Relaxed structures from a DFT study of gaseous HfCl(OMe)3; name: chlorotrimethoxohafnium

They can include metastable forms and fragments. An ion may have rearranged or come apart. Learned potentials proposed many of the starting structures.

The neutral form of HfCl(OMe)3 (3 C, 1 Cl, 9 H, 1 Hf and 3 O atoms, singlet), relaxed in ωB97X-D3(BJ):
17
pbc="F F F"
Hf -0.742 0.462 -0.015
Cl -2.759 1.733 -0.073
C 1.809 2.267 -1.104
O 0.702 1.547 -0.648
H 1.506 3.284 -1.408
H 2.268 1.766 -1.974
H 2.571 2.354 -0.31
C -0.99 -2.212 -1.949
O -0.938 -1.074 -1.141
H -0.852 -3.125 -1.344
H -1.967 -2.276 -2.458
H -0.199 -2.18 -2.718
C -0.07 -0.524 3.072
O -0.4 -0.088 1.786
H -0.821 -0.171 3.8
H 0.917 -0.135 3.374
H -0.038 -1.627 3.112

The cation of HfCl(OMe)3 (3 C, 1 Cl, 9 H, 1 Hf and 3 O atoms, charge +1, doublet), relaxed in ωB97X-D3(BJ):
17
pbc="F F F"
Hf -0.075 0.576 -0.163
Cl -1.016 2.473 -1.134
C -2.675 -0.996 -1.461
O -1.518 -0.971 -0.742
H -3.004 -0.019 -1.842
H -2.533 -1.754 -2.275
H -3.445 -1.517 -0.84
C 2.865 -0.243 -1.381
O 1.542 0.044 -0.947
H 3.537 -0.298 -0.513
H 2.867 -1.209 -1.908
H 3.203 0.549 -2.065
C 0.06 0.678 3.118
O -0.11 0.585 1.711
H -0.234 1.683 3.454
H 1.112 0.491 3.379
H -0.578 -0.073 3.607

The anion of HfCl(OMe)3 (3 C, 1 Cl, 9 H, 1 Hf and 3 O atoms, charge -1, doublet), relaxed in ωB97X-D3(BJ):
17
pbc="F F F"
Hf 0.073 -0.08 -0.416
Cl 0.45 1.956 -1.869
C 2.873 -0.676 -1.936
O 1.692 -0.893 -1.247
H 3.747 -0.655 -1.251
H 3.059 -1.483 -2.675
H 2.856 0.287 -2.485
C -1.746 -2.073 1.213
O -0.676 -1.743 0.393
H -2.167 -1.182 1.722
H -1.439 -2.796 1.997
H -2.568 -2.548 0.636
C -1.235 2.41 1.191
O -0.992 1.104 0.8
H -2.31 2.566 1.42
H -0.95 3.134 0.401
H -0.666 2.675 2.108
